Relaxed structures: P-3m1 BaMg2Bi2(0001) on P-4m2 InGaAs2(100) [zincblende (110)]

5 cells of BaMg2Bi2(0001) on 4 of InGaAs2(100), with [1-100] along [010]; the film is strained by −1.9% and −2.4% in the plane and +1.6% along its normal. The learned potential PET-MAD placed the film on the substrate, for up to three pairs of terminations. DFT then relaxed up to 6 Å on each side of the interface, with the rest of the substrate held and the rest of the film rigid, and the same atoms of each slab alone.

The interface (48 As, 15 Ba, 30 Bi, 24 Ga, 24 In and 30 Mg atoms), relaxed in r2SCAN+rVV10:
171
Lattice="-8.2574 0 0 -4.1287 -11.8581 0 0 0 61.44" pbc="T T F"
As -8.261 -10.386 6.6
As -4.132 -10.386 6.6
As -8.261 -4.457 6.6
As -4.132 -4.457 6.6
Ga -10.325 -9.287 7.369
Ga -6.197 -9.287 7.369
Ga -6.197 -3.358 7.369
Ga -2.068 -3.358 7.369
In -8.256 -11.829 8.835
In -4.128 -11.829 8.835
In -8.256 -5.9 8.835
In -4.128 -5.9 8.835
As -10.323 -7.513 9.03
As -6.194 -7.513 9.03
As -6.194 -1.583 9.03
As -2.065 -1.583 9.03
As -8.255 -10.293 11.006
As -4.127 -10.293 11.006
As -8.255 -4.364 11.006
As -4.127 -4.364 11.006
Ga -10.32 -8.914 11.071
Ga -6.191 -8.914 11.071
Ga -6.191 -2.985 11.071
Ga -2.063 -2.985 11.071
As -10.322 -7.531 13.107
As -6.193 -7.531 13.107
In -8.257 -5.929 13.107
In -4.129 -5.929 13.107
As -6.193 -1.602 13.107
As -2.064 -1.602 13.107
In -4.129 0 13.107
In 0 0 13.107
As -8.257 -10.256 15.171
As -4.129 -10.256 15.171
Ga -10.322 -8.893 15.171
Ga -6.193 -8.893 15.171
As -8.257 -4.327 15.171
As -4.129 -4.327 15.171
Ga -6.193 -2.965 15.171
Ga -2.064 -2.965 15.171
As -10.322 -7.531 17.236
As -6.193 -7.531 17.236
In -8.257 -5.929 17.236
In -4.129 -5.929 17.236
As -6.193 -1.602 17.236
As -2.064 -1.602 17.236
In -4.129 0 17.236
In 0 0 17.236
As -8.257 -10.256 19.3
As -4.129 -10.256 19.3
Ga -10.322 -8.893 19.3
Ga -6.193 -8.893 19.3
As -8.257 -4.327 19.3
As -4.129 -4.327 19.3
Ga -6.193 -2.965 19.3
Ga -2.064 -2.965 19.3
As -10.322 -7.531 21.364
As -6.193 -7.531 21.364
In -8.257 -5.929 21.364
In -4.129 -5.929 21.364
As -6.193 -1.602 21.364
As -2.064 -1.602 21.364
In -4.129 0 21.364
In 0 0 21.364
As -8.257 -10.256 23.429
As -4.129 -10.256 23.429
Ga -10.322 -8.893 23.429
Ga -6.193 -8.893 23.429
As -8.257 -4.327 23.429
As -4.129 -4.327 23.429
Ga -6.193 -2.965 23.429
Ga -2.064 -2.965 23.429
As -2.071 -1.555 25.445
In -12.369 -11.837 25.532
As -10.336 -7.505 25.456
As -6.188 -7.534 25.466
In -8.256 -5.946 25.47
In -4.14 -5.894 25.547
As -6.184 -1.589 25.453
In -8.271 -11.814 25.556
Ga -6.199 -8.935 27.49
Ga -10.305 -8.815 27.524
As -8.282 -4.292 27.514
Ga -6.206 -2.934 27.5
Ga -2.071 -2.907 27.483
As -4.09 -10.214 27.603
As -4.115 -4.292 27.638
As -8.29 -10.256 27.686
In -8.263 -6.178 29.26
As -6.144 -7.57 29.487
As -2.034 -1.631 29.528
As -6.307 -1.699 29.553
In -4.152 -11.8 29.689
As -10.339 -7.673 29.731
In -4.117 -5.96 29.687
In -4.187 -0.227 29.652
Mg -9.921 -9.706 31.697
Mg -5.868 -2.945 31.83
Mg -5.925 -8.078 31.994
Mg -1.766 -1.196 32.066
Mg -9.846 -5.718 32.174
Bi -4.352 -10.482 32.464
Bi -4.445 -5.47 32.62
Bi -4.476 -0.494 32.742
Bi -8.477 -3.358 32.987
Bi -8.462 -7.928 33.286
Ba -7.064 -10.354 35.147
Ba -3.043 -7.981 35.102
Ba -3.012 -3.194 35.079
Ba -7.134 -0.845 35.058
Ba -7.062 -5.558 35.19
Bi -9.86 -10.329 37.33
Bi -5.731 -7.957 37.33
Bi -9.86 -5.586 37.33
Bi -5.731 -3.214 37.33
Bi -1.603 -0.842 37.33
Mg -4.352 -10.329 38.29
Mg -8.481 -7.957 38.29
Mg -4.352 -5.585 38.29
Mg -8.481 -3.214 38.29
Mg -4.352 -0.842 38.29
Mg -9.861 -10.329 40.29
Mg -5.733 -7.957 40.29
Mg -9.861 -5.586 40.29
Mg -5.733 -3.214 40.29
Mg -1.604 -0.843 40.29
Bi -4.354 -10.329 41.253
Bi -8.483 -7.957 41.253
Bi -4.354 -5.585 41.253
Bi -8.483 -3.214 41.253
Bi -4.354 -0.842 41.253
Ba -7.106 -10.328 43.482
Ba -2.978 -7.957 43.482
Ba -7.106 -5.585 43.482
Ba -2.978 -3.213 43.482
Ba -7.106 -0.842 43.482
Bi -9.86 -10.329 45.708
Bi -5.731 -7.957 45.708
Bi -9.86 -5.586 45.708
Bi -5.731 -3.214 45.708
Bi -1.603 -0.842 45.708
Mg -4.352 -10.329 46.668
Mg -8.481 -7.957 46.668
Mg -4.352 -5.585 46.668
Mg -8.481 -3.214 46.668
Mg -4.352 -0.842 46.668
Mg -9.861 -10.329 48.667
Mg -5.733 -7.957 48.667
Mg -9.861 -5.586 48.667
Mg -5.733 -3.214 48.667
Mg -1.604 -0.843 48.667
Bi -4.354 -10.329 49.631
Bi -8.483 -7.957 49.631
Bi -4.354 -5.585 49.631
Bi -8.483 -3.214 49.631
Bi -4.354 -0.842 49.631
Ba -7.099 -10.328 51.875
Ba -2.971 -7.957 51.875
Ba -7.099 -5.585 51.875
Ba -2.971 -3.213 51.875
Ba -7.1 -0.842 51.875
Bi -9.854 -10.335 54.205
Bi -5.725 -7.964 54.205
Bi -9.854 -5.592 54.205
Bi -5.725 -3.22 54.205
Bi -1.597 -0.849 54.205
Mg -4.347 -10.332 54.827
Mg -8.476 -7.961 54.827
Mg -4.347 -5.589 54.827
Mg -8.476 -3.217 54.827
Mg -4.347 -0.846 54.827

The strained slab of P-3m1 BaMg2Bi2(0001) alone (15 Ba, 30 Bi and 30 Mg atoms), relaxed in r2SCAN+rVV10:
75
Lattice="-8.2574 0 0 -4.1287 -11.8581 0 0 0 35.84" pbc="T T F"
Mg -9.877 -10.336 6.57
Mg -5.749 -7.964 6.572
Mg -9.88 -5.594 6.572
Mg -5.749 -3.221 6.572
Mg -1.621 -0.851 6.57
Bi -4.369 -10.338 7.2
Bi -8.496 -7.967 7.201
Bi -4.368 -5.594 7.205
Bi -8.496 -3.223 7.199
Bi -4.368 -0.85 7.202
Ba -7.117 -10.338 9.532
Ba -2.987 -7.968 9.534
Ba -7.119 -5.593 9.538
Ba -2.988 -3.222 9.533
Ba -7.119 -0.852 9.535
Bi -9.864 -10.338 11.773
Bi -5.735 -7.967 11.773
Bi -9.864 -5.595 11.773
Bi -5.735 -3.224 11.773
Bi -1.606 -0.852 11.773
Mg -4.356 -10.338 12.733
Mg -8.484 -7.966 12.733
Mg -4.356 -5.595 12.733
Mg -8.484 -3.223 12.733
Mg -4.356 -0.852 12.733
Mg -9.865 -10.339 14.733
Mg -5.736 -7.967 14.733
Mg -9.865 -5.595 14.733
Mg -5.737 -3.224 14.733
Mg -1.608 -0.852 14.733
Bi -4.358 -10.338 15.696
Bi -8.486 -7.966 15.696
Bi -4.358 -5.595 15.696
Bi -8.486 -3.223 15.696
Bi -4.358 -0.852 15.696
Ba -7.11 -10.338 17.924
Ba -2.981 -7.966 17.924
Ba -7.11 -5.595 17.924
Ba -2.981 -3.223 17.924
Ba -7.11 -0.852 17.924
Bi -9.864 -10.338 20.151
Bi -5.735 -7.967 20.151
Bi -9.864 -5.595 20.151
Bi -5.735 -3.224 20.151
Bi -1.606 -0.852 20.151
Mg -4.356 -10.338 21.111
Mg -8.484 -7.966 21.111
Mg -4.356 -5.595 21.111
Mg -8.484 -3.223 21.111
Mg -4.356 -0.852 21.111
Mg -9.865 -10.339 23.111
Mg -5.736 -7.967 23.111
Mg -9.865 -5.595 23.111
Mg -5.737 -3.224 23.111
Mg -1.608 -0.852 23.111
Bi -4.358 -10.338 24.074
Bi -8.486 -7.966 24.074
Bi -4.358 -5.595 24.074
Bi -8.486 -3.223 24.074
Bi -4.358 -0.852 24.074
Ba -7.103 -10.338 26.317
Ba -2.974 -7.966 26.317
Ba -7.103 -5.595 26.317
Ba -2.974 -3.223 26.317
Ba -7.103 -0.852 26.317
Bi -9.858 -10.345 28.648
Bi -5.729 -7.973 28.648
Bi -9.858 -5.602 28.648
Bi -5.729 -3.23 28.648
Bi -1.6 -0.858 28.648
Mg -4.351 -10.342 29.27
Mg -8.479 -7.97 29.27
Mg -4.351 -5.598 29.27
Mg -8.479 -3.227 29.27
Mg -4.351 -0.855 29.27

The interface (48 As, 15 Ba, 30 Bi, 24 Ga, 24 In and 30 Mg atoms), relaxed in r2SCAN+rVV10:
171
Lattice="-8.2574 0 0 -4.1287 -11.8581 0 0 0 61.44" pbc="T T F"
As -10.328 -7.756 6.682
As -6.199 -7.756 6.682
As -6.199 -1.827 6.682
As -2.07 -1.827 6.682
In -8.263 -6.349 7.32
In -4.135 -6.349 7.32
In -8.263 -0.42 7.32
In -4.135 -0.42 7.32
As -8.257 -10.253 8.928
As -4.128 -10.253 8.928
Ga -10.32 -8.88 8.882
Ga -6.192 -8.88 8.882
As -8.257 -4.324 8.928
As -4.128 -4.324 8.928
Ga -6.192 -2.951 8.882
Ga -2.063 -2.951 8.882
As -10.321 -7.551 10.997
As -6.192 -7.551 10.997
In -8.256 -5.935 11.02
In -4.128 -5.935 11.02
As -6.192 -1.622 10.997
As -2.064 -1.622 10.997
In -8.256 -0.006 11.02
In -4.128 -0.006 11.02
As -8.257 -10.256 13.069
As -4.129 -10.256 13.069
Ga -10.322 -8.893 13.069
Ga -6.193 -8.893 13.069
As -8.257 -4.327 13.069
As -4.129 -4.327 13.069
Ga -6.193 -2.965 13.069
Ga -2.064 -2.965 13.069
As -10.322 -7.531 15.134
As -6.193 -7.531 15.134
In -8.257 -5.929 15.134
In -4.129 -5.929 15.134
As -6.193 -1.602 15.134
As -2.064 -1.602 15.134
In -4.129 0 15.134
In 0 0 15.134
As -8.257 -10.256 17.198
As -4.129 -10.256 17.198
Ga -10.322 -8.893 17.198
Ga -6.193 -8.893 17.198
As -8.257 -4.327 17.198
As -4.129 -4.327 17.198
Ga -6.193 -2.965 17.198
Ga -2.064 -2.965 17.198
As -10.322 -7.531 19.262
As -6.193 -7.531 19.262
In -8.257 -5.929 19.262
In -4.129 -5.929 19.262
As -6.193 -1.602 19.262
As -2.064 -1.602 19.262
In -4.129 0 19.262
In 0 0 19.262
As -8.257 -10.256 21.327
As -4.129 -10.256 21.327
Ga -10.322 -8.893 21.327
Ga -6.193 -8.893 21.327
As -8.257 -4.327 21.327
As -4.129 -4.327 21.327
Ga -6.193 -2.965 21.327
Ga -2.064 -2.965 21.327
As -10.322 -7.531 23.391
As -6.193 -7.531 23.391
In -8.257 -5.929 23.391
In -4.129 -5.929 23.391
As -6.193 -1.602 23.391
As -2.064 -1.602 23.391
In -4.129 0 23.391
In 0 0 23.391
Ga -10.317 -8.943 25.381
As -8.254 -10.287 25.469
As -4.141 -10.255 25.453
Ga -6.206 -8.881 25.482
As -8.25 -4.338 25.456
As -4.13 -4.306 25.455
Ga -2.047 -2.959 25.468
Ga -6.205 -2.949 25.489
As -10.332 -7.504 27.371
In -12.347 -11.82 27.537
In -8.255 -5.921 27.539
In -4.135 -5.913 27.511
As -2.024 -1.565 27.525
In -4.157 -0.084 27.512
As -6.18 -7.527 27.568
As -6.231 -1.651 27.618
Ga -10.325 -9.22 29.039
As -8.268 -10.322 29.553
Ga -6.194 -8.979 29.593
As -4.116 -4.432 29.629
Ga -6.254 -3.251 29.607
Ga -2.126 -2.939 29.574
As -8.385 -4.455 29.657
As -4.076 -10.38 29.797
Mg -7.696 -0.693 31.65
Mg -7.864 -5.777 31.851
Mg -7.918 -10.906 32.007
Mg -3.495 -8.54 32.061
Mg -3.686 -3.954 32.111
Bi -2.161 -1.452 32.19
Bi -6.381 -8.298 32.373
Bi -6.432 -3.294 32.637
Bi -2.204 -6.167 33
Bi -10.44 -10.751 33.29
Ba -5.035 -10.786 35.026
Ba -5.01 -6.03 34.997
Ba -9.108 -3.629 34.979
Ba -9.015 -8.37 35.117
Ba -4.909 -1.329 35.084
Bi -7.709 -10.773 37.254
Bi -3.58 -8.402 37.254
Bi -7.709 -6.03 37.254
Bi -3.58 -3.658 37.254
Bi -7.709 -1.287 37.254
Mg -10.458 -10.773 38.214
Mg -6.329 -8.401 38.214
Mg -2.201 -6.03 38.214
Mg -6.329 -3.658 38.214
Mg -2.201 -1.287 38.214
Mg -7.71 -10.774 40.214
Mg -3.581 -8.402 40.214
Mg -7.71 -6.03 40.214
Mg -3.581 -3.659 40.214
Mg -7.71 -1.287 40.214
Bi -10.46 -10.773 41.177
Bi -6.331 -8.401 41.177
Bi -2.203 -6.03 41.177
Bi -6.331 -3.658 41.177
Bi -2.203 -1.287 41.177
Ba -4.955 -10.773 43.405
Ba -9.084 -8.401 43.405
Ba -4.955 -6.03 43.405
Ba -9.084 -3.658 43.405
Ba -4.955 -1.286 43.405
Bi -7.709 -10.773 45.632
Bi -3.58 -8.402 45.632
Bi -7.709 -6.03 45.632
Bi -3.58 -3.658 45.632
Bi -7.709 -1.287 45.632
Mg -10.458 -10.773 46.592
Mg -6.329 -8.401 46.592
Mg -2.201 -6.03 46.592
Mg -6.329 -3.658 46.592
Mg -2.201 -1.287 46.592
Mg -7.71 -10.774 48.591
Mg -3.581 -8.402 48.591
Mg -7.71 -6.03 48.591
Mg -3.581 -3.659 48.591
Mg -7.71 -1.287 48.591
Bi -10.46 -10.773 49.554
Bi -6.331 -8.401 49.554
Bi -2.203 -6.03 49.554
Bi -6.331 -3.658 49.554
Bi -2.203 -1.287 49.554
Ba -4.948 -10.773 51.798
Ba -9.077 -8.401 51.798
Ba -4.948 -6.03 51.798
Ba -9.077 -3.658 51.798
Ba -4.948 -1.286 51.798
Bi -7.703 -10.78 54.129
Bi -3.574 -8.408 54.129
Bi -7.703 -6.036 54.129
Bi -3.574 -3.665 54.129
Bi -7.703 -1.293 54.129
Mg -10.453 -10.777 54.751
Mg -6.324 -8.405 54.751
Mg -2.196 -6.033 54.751
Mg -6.324 -3.662 54.751
Mg -2.196 -1.29 54.751
